Relaxed point defects in Nb2CuAlZn2 (Cmcm)

Each is one defect in a periodic cell, named by the atoms that it adds and removes. Nearby atoms may have rearranged, and its site needn't be the most stable one. Unless it was free, the lattice is the bulk crystal's, which may come from another functional.

One Nb vacancy (Al8Cu8Nb15Zn16), relaxed in r2SCAN:
47
Lattice="5.0264 0 -7.9561 5.0264 0 7.9561 -5.0264 -8.7672 0" pbc="T T T"
Zn 1.286 -8.033 -5.966
Al 2.547 -5.866 -5.957
Zn 3.803 -3.628 -5.97
Al 5.026 -1.485 -5.971
Nb 0 -5.863 -4.578
Nb 2.515 -1.466 -4.521
Cu 2.51 -4.365 -3.995
Cu 5.026 -0.009 -3.98
Nb 2.491 -7.284 -3.437
Nb 5.026 -2.91 -3.408
Al 0 -7.276 -1.995
Zn -1.223 -5.131 -2.012
Zn 1.223 -5.131 -2.012
Zn 3.791 -5.134 -2.011
Al 2.508 -2.898 -1.988
Zn 1.283 -0.75 -1.996
Zn 3.744 -0.742 -1.983
Zn 6.309 -0.742 -1.983
Nb -2.552 -7.284 -0.538
Nb 2.552 -7.284 -0.538
Nb 5.026 -2.958 -0.537
Nb 0 -2.91 -0.543
Cu 0 -8.758 -0.006
Cu -2.491 -4.391 -0.01
Cu 2.491 -4.391 -0.01
Nb 0 -5.858 0.55
Nb 2.51 -1.475 0.545
Nb 7.542 -1.475 0.545
Zn -1.286 -8.025 1.984
Zn 1.286 -8.025 1.984
Zn 3.74 -8.033 1.99
Al 2.48 -5.866 1.999
Zn 1.224 -3.628 1.986
Zn 3.784 -3.636 1.981
Zn 6.269 -3.636 1.981
Al 5.026 -1.498 1.966
Nb 0 -5.85 3.435
Nb 2.512 -1.466 3.435
Cu 2.516 -4.365 3.962
Cu 5.026 -0.022 3.955
Nb 2.535 -7.284 4.519
Nb 5.026 -2.941 4.495
Al 0 -7.296 5.915
Zn 1.236 -5.134 5.946
Al 2.518 -2.898 5.968
Zn 3.743 -0.75 5.96
Cu 5.026 -0.009 7.935

One Cu vacancy (Al8Cu7Nb16Zn16), relaxed in r2SCAN:
47
Lattice="5.0264 0 -7.9561 5.0264 0 7.9561 -5.0264 -8.7672 0" pbc="T T T"
Al 5.026 -1.471 -6.076
Zn 1.265 -8.024 -6.042
Al 2.514 -5.879 -5.959
Zn 3.801 -3.639 -5.966
Nb 0 -5.873 -4.541
Nb 2.532 -1.457 -4.541
Cu 2.518 -4.384 -3.978
Cu 5.026 -0.007 -4.021
Nb 5.026 -2.907 -3.46
Nb 2.532 -7.31 -3.415
Al 0 -7.284 -2.012
Zn -1.229 -5.133 -2.001
Zn 1.229 -5.133 -2.001
Zn 3.801 -5.128 -1.99
Al 2.514 -2.889 -1.997
Zn 3.74 -0.742 -2.003
Zn 6.312 -0.742 -2.003
Zn 1.265 -0.743 -1.914
Nb 0 -2.971 -0.555
Nb -2.479 -7.275 -0.542
Nb 2.479 -7.275 -0.542
Nb 5.026 -2.908 -0.535
Cu -2.513 -4.384 0
Cu 2.513 -4.384 0
Cu 5.026 0 0
Nb 0 -5.859 0.535
Nb 2.547 -1.492 0.542
Nb 7.505 -1.492 0.542
Nb 5.026 -5.796 0.555
Zn 3.761 -8.024 1.914
Zn -1.286 -8.026 2.003
Zn 1.286 -8.026 2.003
Al 2.513 -5.879 1.997
Zn 1.226 -3.639 1.99
Zn 3.798 -3.635 2.001
Zn 6.255 -3.635 2.001
Al 5.026 -1.483 2.012
Nb 2.495 -1.457 3.415
Nb 0 -5.86 3.46
Cu 0 -8.76 4.021
Cu 2.508 -4.384 3.978
Nb 2.495 -7.31 4.541
Nb 5.026 -2.894 4.541
Zn 1.226 -5.128 5.966
Al 2.513 -2.889 5.959
Zn 3.761 -0.743 6.042
Al 0 -7.296 6.076

One Zn vacancy (Al8Cu8Nb16Zn15), relaxed in r2SCAN:
47
Lattice="5.0264 0 -7.9561 5.0264 0 7.9561 -5.0264 -8.7672 0" pbc="T T T"
Al 2.42 -5.959 -5.967
Zn 3.799 -3.634 -5.967
Al 5.089 -1.432 -5.967
Nb -0.026 -5.819 -4.508
Nb 2.53 -1.461 -4.532
Cu 0.035 -8.745 -3.989
Cu 2.516 -4.399 -3.99
Nb 5.031 -2.904 -3.451
Nb 2.505 -7.311 -3.437
Al -0.003 -7.276 -1.984
Zn -1.232 -5.13 -1.978
Zn 1.225 -5.127 -1.989
Zn 3.794 -5.13 -2
Al 2.517 -2.898 -2.003
Zn 1.288 -0.745 -1.993
Zn 3.747 -0.75 -1.994
Zn 6.314 -0.745 -1.985
Nb 5.025 -2.917 -0.551
Nb -2.521 -7.311 -0.541
Nb 2.526 -7.301 -0.542
Nb 0.005 -2.904 -0.527
Cu -0.01 -8.757 0.008
Cu -4.992 -8.745 0.011
Cu -2.511 -4.399 0.012
Cu 2.515 -4.383 -0.001
Nb 5 -5.819 0.53
Nb 2.537 -1.501 0.536
Nb -0.016 -5.861 0.563
Nb 7.556 -1.461 0.554
Zn -1.383 -8.067 1.989
Zn 1.296 -8.025 1.989
Zn 3.819 -7.987 1.989
Al 2.503 -5.874 1.989
Zn 1.222 -3.644 1.989
Zn 3.8 -3.637 1.989
Zn 6.26 -3.636 1.989
Al 5.036 -1.487 1.989
Nb -0.016 -5.861 3.415
Nb 2.537 -1.501 3.442
Cu -0.01 -8.757 3.97
Cu 2.515 -4.383 3.979
Nb 2.526 -7.301 4.52
Nb 5.025 -2.917 4.529
Al -0.003 -7.276 5.962
Zn 1.225 -5.127 5.967
Al 2.517 -2.898 5.981
Zn 3.747 -0.75 5.972

One Al vacancy (Al7Cu8Nb16Zn16), relaxed in r2SCAN:
47
Lattice="5.0264 0 -7.9561 5.0264 0 7.9561 -5.0264 -8.7672 0" pbc="T T T"
Zn 1.288 -8.023 -5.967
Al 2.519 -5.88 -5.967
Zn 3.796 -3.639 -5.967
Al 5.026 -1.487 -5.967
Nb 0 -5.847 -4.535
Nb 2.542 -1.467 -4.51
Cu 2.495 -4.376 -3.989
Cu 5.026 0 -3.975
Nb 2.517 -7.302 -3.438
Nb 5.026 -2.915 -3.427
Al 0 -7.277 -1.979
Zn -1.229 -5.125 -1.986
Zn 1.229 -5.125 -1.986
Zn 3.797 -5.125 -1.992
Al 2.513 -2.894 -1.989
Zn 1.283 -0.747 -2.001
Zn 3.743 -0.747 -1.977
Zn 6.309 -0.747 -1.977
Nb 0 -2.915 -0.551
Nb -2.51 -7.302 -0.54
Nb 2.51 -7.302 -0.54
Nb 5.026 -2.91 -0.522
Cu 2.531 -4.376 0.011
Cu 7.522 -4.376 0.011
Cu 5.026 -0.048 0.017
Nb 2.485 -1.467 0.532
Nb 7.568 -1.467 0.532
Nb 0 -5.863 0.552
Nb 5.026 -5.847 0.557
Zn -1.265 -8.107 1.989
Zn 1.265 -8.107 1.989
Zn 3.739 -8.023 1.989
Al 2.508 -5.88 1.989
Zn 1.23 -3.639 1.989
Zn 3.824 -3.531 1.989
Zn 6.229 -3.531 1.989
Nb 0 -5.863 3.426
Nb 2.485 -1.467 3.446
Cu 2.531 -4.376 3.967
Cu 5.026 -0.048 3.961
Nb 2.51 -7.302 4.518
Nb 5.026 -2.91 4.5
Al 0 -7.277 5.957
Zn 1.229 -5.125 5.964
Al 2.513 -2.894 5.967
Zn 3.743 -0.747 5.955
Cu 5.026 0 7.953
